Relaxed point defects in Y3AlO6 (Cmc21)

Each is one defect in a periodic cell, named by the atoms that it adds and removes. Nearby atoms may have rearranged, and its site needn't be the most stable one. Unless it was free, the lattice is the bulk crystal's, which may come from another functional.

One interstitial Zn atom (Al16O96Y48Zn, charge +2), relaxed in r2SCAN:
161
Lattice="8.8177 0 10.709 -8.8177 0 10.709 8.8177 -11.0506 0" pbc="T T T"
O 5.763 -8.168 1.296
O 1.367 -2.636 1.313
Y 4.419 -6.663 2.663
Y 0.018 -1.142 2.674
Y 6.125 -9.869 2.908
Y 1.71 -4.362 2.905
O 4.413 -8.687 4.018
O 7.483 -8.435 4.003
O 3.082 -2.896 3.968
O 3.008 -5.699 4.129
O 5.837 -5.708 4.132
O 0.048 -3.151 4.061
O -1.39 -0.164 4.144
O 1.421 -0.131 4.137
Y 4.427 -4.4 5.342
Y 8.824 -9.912 5.351
Y 2.808 -1.124 5.417
Y -2.756 -1.147 5.534
Y 1.71 -6.711 5.561
Y 7.12 -6.702 5.583
Al 4.395 -8.898 5.771
Al 0.035 -3.359 5.806
O 4.387 -10.549 6.429
O 13.223 -10.549 6.39
O 0.025 -5.005 6.48
O 8.828 -5.043 6.455
O 11.87 -8.168 6.648
O -1.345 -2.611 6.638
O 3.046 -8.159 6.653
O 5.74 -8.144 6.656
O 8.831 -7.92 6.718
O 7.468 -2.652 6.668
O 1.411 -2.646 6.729
O 4.431 -2.357 6.691
O 7.333 -10.835 6.802
O 2.998 -5.366 6.808
O 5.836 -5.348 6.816
O 10.28 -11.038 6.882
Y 4.413 -6.664 8.02
Y -0.362 -1.148 8.056
Y 11.52 -9.761 8.227
Zn 2.227 -1.549 8.173
Y 2.681 -9.88 8.256
Y 6.036 -9.82 8.264
Y 1.637 -4.522 8.263
Y -1.705 -4.377 8.265
Y 7.179 -4.411 8.267
Al 4.6 -2.212 8.432
Al -4.395 -2.129 8.445
Al -0.009 -7.693 8.454
Al 8.799 -7.681 8.465
O 4.307 -0.557 9.029
O -0.003 -6.04 9.122
O 8.83 -6.036 9.134
O -4.436 -0.482 9.119
O 3.119 -2.927 9.221
O 10.136 -8.465 9.348
O 1.332 -8.43 9.347
O 7.449 -8.41 9.346
O -3.004 -2.841 9.3
O 4.382 -8.672 9.381
O 13.211 -8.713 9.369
O 0.018 -3.164 9.364
O 8.848 -3.182 9.389
O 5.851 -2.924 9.387
O -2.99 -5.692 9.485
O 2.993 -5.718 9.502
O 5.83 -5.709 9.493
O 11.821 -5.72 9.488
O 1.388 -0.336 9.463
O -7.428 -0.184 9.485
O 7.36 -0.185 9.484
O -1.498 -0.101 9.518
Y -0.014 -9.919 10.697
Y 8.789 -9.896 10.726
Y -4.404 -4.385 10.698
Y 4.433 -4.418 10.72
Y -1.695 -6.702 10.939
Y 10.523 -6.69 10.947
Y -6.118 -1.173 10.925
Y 1.702 -6.712 10.963
Y 7.124 -6.693 10.951
Y -2.74 -1.162 10.974
Y 6.153 -1.194 10.983
Al 4.413 -8.895 11.13
Al 13.23 -8.91 11.128
Al 0.015 -3.367 11.128
Al 8.841 -3.387 11.141
Y 2.759 -1.128 11.053
O 13.23 -10.574 11.77
O 4.411 -10.545 11.802
O 0.02 -5.019 11.796
O 8.837 -5.035 11.817
O 3.066 -8.15 12.016
O 5.762 -8.151 12.01
O 11.884 -8.16 12.005
O -1.334 -2.62 12.003
O 1.375 -2.618 12
O 7.5 -2.635 12.038
O -4.402 -2.373 12.037
O 10.244 -10.847 12.144
O -0.003 -7.892 12.068
O 8.816 -7.9 12.057
O 4.418 -2.376 12.055
O 1.414 -10.877 12.16
O 7.408 -10.872 12.171
O 16.231 -10.888 12.178
O -2.983 -5.356 12.161
O 3.011 -5.353 12.169
O 5.84 -5.339 12.175
O 11.824 -5.35 12.158
Y 4.422 -6.66 13.389
Y 0.002 -1.144 13.379
Y 6.11 -9.865 13.617
Y 11.527 -9.851 13.632
Y 2.703 -9.838 13.578
Y -1.679 -4.365 13.608
Y 1.709 -4.353 13.613
Y 7.143 -4.356 13.636
Al 0.001 -7.674 13.82
Al 8.812 -7.671 13.809
Al -4.38 -2.176 13.782
Al 4.421 -2.161 13.812
O 0.003 -6.024 14.485
O 8.82 -6.024 14.491
O -4.406 -0.522 14.454
O 4.432 -0.501 14.46
O 4.407 -8.683 14.715
O 1.349 -8.416 14.702
O 7.466 -8.415 14.691
O 10.163 -8.416 14.686
O 0.008 -3.163 14.739
O -3.04 -2.907 14.675
O 3.067 -2.895 14.684
O 5.774 -2.893 14.688
O 2.996 -5.696 14.845
O 5.832 -5.693 14.848
O -1.405 -0.171 14.833
O 1.423 -0.168 14.829
Y 8.82 -9.91 16.055
Y 4.412 -4.378 16.054
Y 1.689 -6.68 16.287
Y 7.124 -6.7 16.29
Y -2.67 -1.19 16.269
Y 2.693 -1.181 16.294
Al 4.415 -8.894 16.461
Al 0.005 -3.39 16.492
O 5.749 -8.148 17.358
O 8.819 -7.883 17.41
O 1.351 -2.641 17.372
O 4.415 -2.352 17.402
O 7.401 -10.887 17.515
O 10.215 -10.891 17.519
O 3.01 -5.361 17.517
O 5.836 -5.346 17.518
Y 4.428 -6.652 18.724
Y -0.011 -1.162 18.737
Y 6.109 -9.874 18.945
Y 1.731 -4.349 18.971
O 7.452 -8.428 20.035
O 3.098 -2.908 20.042

One interstitial Zn atom (Al16O96Y48Zn), relaxed in r2SCAN:
161
Lattice="8.8177 0 10.709 -8.8177 0 10.709 8.8177 -11.0506 0" pbc="T T T"
O 5.728 -8.162 1.292
O 1.361 -2.642 1.326
Y 4.402 -6.663 2.673
Y -0.002 -1.146 2.693
Y 6.079 -9.882 2.89
Y 1.707 -4.35 2.929
O 4.388 -8.687 4.031
O 7.422 -8.401 3.957
O 3.067 -2.895 4.019
O 2.988 -5.71 4.14
O 5.821 -5.694 4.131
O -0.002 -3.173 4.053
O -1.45 -0.183 4.123
O 1.402 -0.165 4.168
Y 8.745 -9.89 5.321
Y 4.429 -4.381 5.358
Y -2.795 -1.158 5.546
Y 1.683 -6.695 5.58
Y 7.102 -6.699 5.584
Y 2.755 -1.13 5.618
Al 4.369 -8.897 5.781
Al -0.038 -3.379 5.801
O 13.221 -10.55 6.433
O 4.33 -10.544 6.447
O -0.032 -5.025 6.479
O 8.833 -5.039 6.453
O 11.868 -8.169 6.644
O -1.407 -2.621 6.645
O 5.719 -8.154 6.658
O 3.027 -8.142 6.662
O 8.784 -7.873 6.708
O 1.292 -2.643 6.715
O 7.52 -2.635 6.676
O 4.639 -2.479 6.676
O 7.231 -10.844 6.785
O 9.989 -10.776 6.835
O 5.829 -5.375 6.819
O 2.975 -5.343 6.819
Y 4.395 -6.664 8.022
Y -0.299 -1.095 7.986
Y 11.488 -9.873 8.178
Zn 2.339 -1.498 8.217
Y 2.679 -9.882 8.261
Y 6.02 -9.836 8.281
Y 1.644 -4.459 8.291
Y -1.727 -4.369 8.278
Y 7.131 -4.376 8.262
Al 4.541 -2.111 8.431
Al -0.022 -7.69 8.471
Al 8.793 -7.691 8.464
Al -4.421 -2.144 8.464
O -0.011 -6.035 9.132
O 8.816 -6.043 9.139
O -4.432 -0.496 9.132
O 1.329 -8.426 9.35
O 7.434 -8.418 9.343
O -3.055 -2.876 9.336
O 4.72 -0.511 9.279
O 4.36 -8.679 9.401
O 13.175 -8.712 9.385
O 10.123 -8.469 9.351
O -0.013 -3.168 9.375
O 8.834 -3.186 9.403
O 3.117 -2.956 9.418
O 5.809 -2.95 9.363
O -3.01 -5.705 9.498
O 2.979 -5.735 9.501
O 5.816 -5.727 9.492
O 11.803 -5.718 9.503
O 1.321 -0.316 9.542
O -7.382 -0.179 9.5
O 7.488 -0.183 9.512
O -1.507 -0.124 9.503
Y 0.014 -9.915 10.715
Y 8.787 -9.914 10.713
Y -4.424 -4.389 10.711
Y 4.426 -4.403 10.706
Y -1.716 -6.71 10.947
Y 7.109 -6.708 10.948
Y 10.496 -6.699 10.95
Y 6.166 -1.199 10.938
Y 1.693 -6.71 10.968
Y -6.115 -1.177 10.952
Y -2.744 -1.171 10.971
Al 13.182 -8.906 11.139
Al 0.012 -3.358 11.134
Y 2.758 -1.137 11.077
Al 4.383 -8.908 11.152
Al 8.835 -3.398 11.155
O 4.394 -10.559 11.815
O 0.015 -5.011 11.802
O 8.828 -5.048 11.82
O 13.161 -10.531 11.875
O 3.038 -8.166 12.039
O 5.739 -8.164 12.02
O 11.849 -8.141 12.029
O 7.496 -2.656 12.05
O -1.343 -2.621 12.01
O 1.358 -2.613 12.034
O -0.019 -7.878 12.063
O 8.797 -7.9 12.076
O -4.419 -2.367 12.073
O 4.431 -2.366 12.081
O 1.411 -10.888 12.187
O 7.387 -10.881 12.173
O 10.219 -10.852 12.184
O 16.22 -10.87 12.177
O -2.997 -5.354 12.168
O 2.999 -5.358 12.174
O 5.831 -5.365 12.182
O 11.805 -5.346 12.174
Y 4.405 -6.671 13.393
Y -0.011 -1.138 13.392
Y 2.691 -9.884 13.644
Y 6.094 -9.88 13.629
Y 11.506 -9.852 13.644
Y -1.695 -4.355 13.612
Y 1.695 -4.36 13.619
Y 7.122 -4.371 13.633
Al -0.026 -7.664 13.812
Al 8.794 -7.672 13.827
Al -4.415 -2.15 13.827
Al 4.41 -2.168 13.828
O -0.013 -6.017 14.48
O 8.803 -6.024 14.503
O -4.408 -0.497 14.487
O 4.397 -0.519 14.502
O 4.401 -8.687 14.74
O 1.312 -8.42 14.694
O 7.444 -8.415 14.705
O 10.141 -8.414 14.71
O 0.006 -3.164 14.744
O -3.043 -2.895 14.663
O 3.053 -2.906 14.695
O 5.752 -2.916 14.703
O -1.406 -0.161 14.842
O 2.979 -5.707 14.852
O 5.809 -5.707 14.861
O 1.404 -0.168 14.853
Y 8.797 -9.909 16.074
Y 4.391 -4.395 16.07
Y 1.679 -6.702 16.298
Y 7.1 -6.703 16.312
Y -2.677 -1.2 16.29
Y 2.686 -1.173 16.3
Al 4.422 -8.901 16.491
Al 0.028 -3.39 16.496
O 5.753 -8.158 17.39
O 8.804 -7.886 17.427
O 1.381 -2.655 17.376
O 4.389 -2.363 17.422
O 7.394 -10.891 17.539
O 10.205 -10.886 17.528
O 2.989 -5.377 17.534
O 5.806 -5.357 17.536
Y 4.397 -6.69 18.746
Y 0.008 -1.161 18.746
Y 6.108 -9.918 19.018
Y 1.7 -4.369 18.982
O 7.447 -8.422 20.066
O 3.064 -2.91 20.059

One interstitial Zn atom (Al16O96Y48Zn, charge +1, atomic moments summing to 0.8 μB), relaxed in r2SCAN:
161
Lattice="8.8177 0 10.709 -8.8177 0 10.709 8.8177 -11.0506 0" pbc="T T T"
O 5.764 -8.162 1.286
O 1.389 -2.641 1.319
Y 4.435 -6.665 2.667
Y 0.03 -1.145 2.681
Y 6.122 -9.878 2.89
Y 1.732 -4.353 2.919
O 4.419 -8.691 4.022
O 7.463 -8.411 3.969
O 3.092 -2.889 4.008
O 3.022 -5.704 4.133
O 5.849 -5.698 4.131
O 0.048 -3.162 4.059
O -1.404 -0.178 4.127
O 1.435 -0.152 4.148
Y 8.793 -9.9 5.33
Y 4.451 -4.389 5.353
Y -2.764 -1.152 5.533
Y 2.795 -1.112 5.533
Y 1.717 -6.703 5.566
Y 7.128 -6.706 5.58
Al 4.398 -8.901 5.774
Al 0.019 -3.366 5.804
O 4.361 -10.55 6.435
O 13.217 -10.55 6.433
O 0.025 -5.01 6.483
O 8.855 -5.045 6.452
O 11.886 -8.169 6.647
O -1.358 -2.614 6.636
O 5.745 -8.154 6.657
O 3.055 -8.149 6.656
O 8.82 -7.895 6.708
O 1.363 -2.63 6.738
O 7.523 -2.649 6.672
O 4.582 -2.427 6.688
O 10.08 -10.871 6.836
O 7.273 -10.839 6.787
O 3.005 -5.353 6.814
O 5.853 -5.368 6.818
Y 4.422 -6.666 8.02
Y -0.318 -1.111 7.999
Y 11.517 -9.837 8.183
Zn 2.289 -1.561 8.181
Y 2.702 -9.884 8.253
Y 6.045 -9.829 8.277
Y 1.655 -4.505 8.279
Y -1.697 -4.371 8.271
Y 7.184 -4.407 8.264
Al 4.617 -2.17 8.441
Al 0.004 -7.697 8.46
Al 8.819 -7.693 8.46
Al -4.385 -2.137 8.453
O 0.014 -6.041 9.123
O 8.85 -6.048 9.137
O -4.408 -0.49 9.125
O 4.622 -0.552 9.219
O 10.152 -8.482 9.339
O 1.352 -8.431 9.345
O 7.465 -8.419 9.345
O -3.007 -2.859 9.319
O 3.159 -2.93 9.302
O 4.388 -8.678 9.395
O 13.204 -8.725 9.373
O 0.029 -3.166 9.363
O 8.87 -3.19 9.395
O 5.868 -2.962 9.381
O -2.977 -5.699 9.491
O 3.007 -5.723 9.503
O 5.847 -5.733 9.492
O 11.835 -5.723 9.497
O 1.409 -0.348 9.475
O -7.375 -0.185 9.49
O 7.468 -0.185 9.5
O -1.471 -0.113 9.509
Y 0.031 -9.918 10.706
Y 8.817 -9.909 10.715
Y -4.392 -4.389 10.704
Y 4.46 -4.417 10.712
Y -1.682 -6.708 10.942
Y 10.531 -6.698 10.948
Y -6.09 -1.176 10.94
Y 1.721 -6.717 10.967
Y 7.141 -6.709 10.95
Y -2.715 -1.168 10.971
Y 6.181 -1.193 10.951
Al 4.419 -8.905 11.145
Al 13.223 -8.909 11.131
Al 0.038 -3.364 11.125
Al 8.861 -3.395 11.148
Y 2.795 -1.136 11.062
O 4.43 -10.556 11.812
O 13.222 -10.548 11.838
O 0.045 -5.017 11.794
O 8.856 -5.044 11.818
O 3.073 -8.163 12.032
O 5.772 -8.161 12.017
O 11.885 -8.152 12.016
O -1.313 -2.621 12.004
O 1.395 -2.62 12.007
O 7.522 -2.647 12.043
O 10.261 -10.852 12.149
O 0.012 -7.885 12.063
O 8.83 -7.907 12.064
O -4.387 -2.369 12.063
O 4.45 -2.377 12.065
O 1.439 -10.885 12.173
O 7.425 -10.876 12.169
O 16.251 -10.877 12.172
O -2.967 -5.355 12.162
O 3.032 -5.36 12.171
O 5.861 -5.356 12.178
O 11.837 -5.351 12.166
Y 4.437 -6.671 13.393
Y 0.023 -1.142 13.378
Y 2.717 -9.863 13.614
Y 6.125 -9.878 13.623
Y 11.538 -9.853 13.635
Y -1.665 -4.36 13.608
Y 1.724 -4.361 13.612
Y 7.157 -4.364 13.635
Al 0.005 -7.668 13.813
Al 8.824 -7.675 13.816
Al -4.382 -2.158 13.814
Al 4.436 -2.171 13.817
O 0.016 -6.019 14.479
O 8.833 -6.028 14.496
O -4.387 -0.507 14.487
O 4.433 -0.518 14.481
O 4.426 -8.691 14.733
O 1.346 -8.42 14.696
O 7.476 -8.419 14.696
O 10.173 -8.418 14.697
O 0.031 -3.163 14.739
O -3.021 -2.902 14.668
O 3.08 -2.905 14.687
O 5.782 -2.91 14.694
O 3.01 -5.705 14.848
O -1.38 -0.172 14.833
O 1.434 -0.168 14.835
O 5.843 -5.704 14.853
Y 8.827 -9.913 16.064
Y 4.425 -4.391 16.063
Y 1.702 -6.693 16.292
Y 7.132 -6.708 16.3
Y -2.645 -1.205 16.277
Y 2.709 -1.178 16.293
Al 4.437 -8.9 16.481
Al 0.042 -3.394 16.491
O 5.772 -8.162 17.378
O 8.832 -7.885 17.417
O 1.393 -2.653 17.371
O 4.421 -2.36 17.411
O 7.412 -10.894 17.527
O 10.227 -10.891 17.52
O 3.023 -5.374 17.525
O 5.846 -5.357 17.527
Y 4.434 -6.676 18.737
Y 0.025 -1.165 18.74
Y 6.129 -9.909 18.993
Y 1.743 -4.361 18.976
O 7.47 -8.429 20.051
O 3.106 -2.911 20.052
